Relaxed surfaces of Sr2Nb5O9 (P4/mmm)

Miller indices refer to the conventional cell with roughly a = 4.1 Å, c = 12.0 Å. A slab's termination, or an adsorbate's site, needn't be the most stable one. Unless it was free, the lattice is the bulk crystal's, which may come from another functional.

A (001) slab (10 Nb, 18 O and 4 Sr atoms), relaxed in RPBE with the first 17 atoms held:
32
Lattice="4.1991 0 0 0 8.3983 0 0 0 27.6186" pbc="T T F"
O 2.1 1.635 6.657
O 2.1 6.763 6.657
Sr 0 0 6.757
Nb 2.1 2.143 8.422
Nb 2.1 6.255 8.422
O 2.1 4.199 8.54
O 0 2.047 8.573
O 0 6.352 8.573
O 2.1 0 8.798
O 2.1 2.1 10.484
O 2.1 6.299 10.484
Sr 0 0 10.582
Sr 0 4.199 10.582
O 2.1 0 12.476
O 0 2.1 12.476
O 2.1 4.199 12.476
O 0 6.299 12.476
Nb 2.1 2.094 12.551
Nb 2.1 6.304 12.551
O 0 0 14.607
Nb 2.1 0 14.615
Nb 0 2.1 14.62
O 0 4.199 14.626
Nb 2.1 4.199 14.615
Nb 0 6.298 14.62
Nb 2.1 2.029 16.644
Nb 2.1 6.369 16.644
O 2.1 0 16.739
O 0 2.162 16.761
O 2.1 4.199 16.762
O 0 6.236 16.761
Sr 0 4.199 18.305

A (001) slab (10 Nb, 18 O and 4 Sr atoms), relaxed in RPBE with the first 15 atoms held:
32
Lattice="4.1991 0 0 0 8.3983 0 0 0 27.6186" pbc="T T F"
Sr 0 4.199 6.803
O 0 2.163 8.347
O 2.1 4.199 8.347
O 0 6.236 8.347
O 2.1 0 8.367
Nb 2.1 2.029 8.459
Nb 2.1 6.369 8.459
O 0 0 10.493
Nb 2.1 0 10.493
Nb 0 2.1 10.493
O 0 4.199 10.493
Nb 2.1 4.199 10.493
Nb 0 6.299 10.493
Nb 2.1 2.1 12.502
Nb 2.1 6.299 12.502
O 2.1 0 12.623
O 0 2.09 12.599
O 2.1 4.199 12.568
O 0 6.309 12.599
Sr 0 0 14.639
O 2.1 2.241 14.577
O 2.1 6.157 14.577
Sr 0 4.199 14.733
O 2.1 0 16.214
O 0 2.052 16.508
O 0 6.346 16.508
O 2.1 4.199 16.626
Nb 2.1 2.14 16.661
Nb 2.1 6.259 16.661
Sr 0 0 18.372
O 2.1 1.595 18.422
O 2.1 6.803 18.422

A (001) slab with H added as an adsorbate (1 H, 20 Nb, 36 O and 8 Sr atoms), relaxed in RPBE with the first 34 atoms held:
65
Lattice="8.3983 0 0 0 8.3983 0 0 0 27.6186" pbc="T T F"
O 2.1 1.635 6.657
O 6.299 1.635 6.657
O 2.1 6.763 6.657
O 6.299 6.763 6.657
Sr 0 0 6.757
Sr 4.199 0 6.757
Nb 2.1 2.143 8.422
Nb 6.299 2.143 8.422
Nb 2.1 6.255 8.422
Nb 6.299 6.255 8.422
O 2.1 4.199 8.54
O 6.299 4.199 8.54
O 0 2.047 8.573
O 4.199 2.047 8.573
O 0 6.352 8.573
O 4.199 6.352 8.573
O 2.1 0 8.798
O 6.299 0 8.798
O 2.1 2.1 10.484
O 6.299 2.1 10.484
O 2.1 6.299 10.484
O 6.299 6.299 10.484
Sr 0 0 10.582
Sr 4.199 0 10.582
Sr 0 4.199 10.582
Sr 4.199 4.199 10.582
O 2.1 0 12.476
O 6.299 0 12.476
O 0 2.1 12.476
O 4.199 2.1 12.476
O 2.1 4.199 12.476
O 6.299 4.199 12.476
O 0 6.299 12.476
O 4.199 6.299 12.476
Nb 2.1 2.098 12.558
Nb 6.299 2.097 12.554
Nb 2.1 6.307 12.553
Nb 6.299 6.302 12.551
Nb 0.001 2.097 14.618
Nb 4.198 2.098 14.618
Nb 2.1 4.191 14.614
O 4.2 4.198 14.624
Nb 6.299 4.205 14.622
O 8.397 4.198 14.624
Nb 4.203 6.297 14.624
Nb 8.394 6.297 14.624
O 0 8.397 14.605
Nb 2.1 8.382 14.607
O 4.199 8.397 14.605
Nb 6.299 8.394 14.617
Nb 6.299 2.028 16.644
Nb 2.1 6.4 16.647
O 2.099 0.008 16.741
O 6.299 0 16.737
Nb 2.1 2.055 16.656
O 2.1 4.222 16.732
Nb 6.299 6.368 16.654
O 4.211 2.169 16.752
O 8.387 2.169 16.752
O 6.299 4.201 16.766
O 0.002 6.23 16.765
O 4.198 6.23 16.765
Sr 0.051 4.146 18.295
Sr 4.149 4.146 18.296
H 2.1 2.518 18.6

A (001) slab (20 Nb, 36 O and 8 Sr atoms), relaxed in RPBE with the first 34 atoms held:
64
Lattice="8.3983 0 0 0 8.3983 0 0 0 27.6186" pbc="T T F"
O 2.1 1.635 6.657
O 6.299 1.635 6.657
O 2.1 6.763 6.657
O 6.299 6.763 6.657
Sr 0 0 6.757
Sr 4.199 0 6.757
Nb 2.1 2.143 8.422
Nb 6.299 2.143 8.422
Nb 2.1 6.255 8.422
Nb 6.299 6.255 8.422
O 2.1 4.199 8.54
O 6.299 4.199 8.54
O 0 2.047 8.573
O 4.199 2.047 8.573
O 0 6.352 8.573
O 4.199 6.352 8.573
O 2.1 0 8.798
O 6.299 0 8.798
O 2.1 2.1 10.484
O 6.299 2.1 10.484
O 2.1 6.299 10.484
O 6.299 6.299 10.484
Sr 0 0 10.582
Sr 4.199 0 10.582
Sr 0 4.199 10.582
Sr 4.199 4.199 10.582
O 2.1 0 12.476
O 6.299 0 12.476
O 0 2.1 12.476
O 4.199 2.1 12.476
O 2.1 4.199 12.476
O 6.299 4.199 12.476
O 0 6.299 12.476
O 4.199 6.299 12.476
Nb 2.1 2.095 12.554
Nb 6.299 2.095 12.553
Nb 2.1 6.303 12.554
Nb 6.299 6.303 12.554
O 0 0 14.606
Nb 2.1 0 14.614
O 4.199 0 14.606
Nb 6.299 0 14.614
Nb 0 2.099 14.617
Nb 4.199 2.1 14.618
O 0 4.199 14.627
Nb 2.1 4.199 14.615
O 4.199 4.199 14.627
Nb 6.299 4.199 14.615
Nb 0 6.299 14.617
Nb 4.199 6.299 14.617
Nb 2.1 2.026 16.642
Nb 6.299 2.025 16.643
Nb 2.1 6.373 16.642
Nb 6.299 6.371 16.643
O 2.099 0.001 16.739
O 6.299 8.397 16.74
O 0 2.165 16.762
O 4.199 2.165 16.762
O 2.1 4.2 16.759
O 6.299 4.198 16.761
O 0 6.233 16.762
O 4.199 6.233 16.762
Sr 0.001 4.199 18.291
Sr 4.199 4.199 18.292
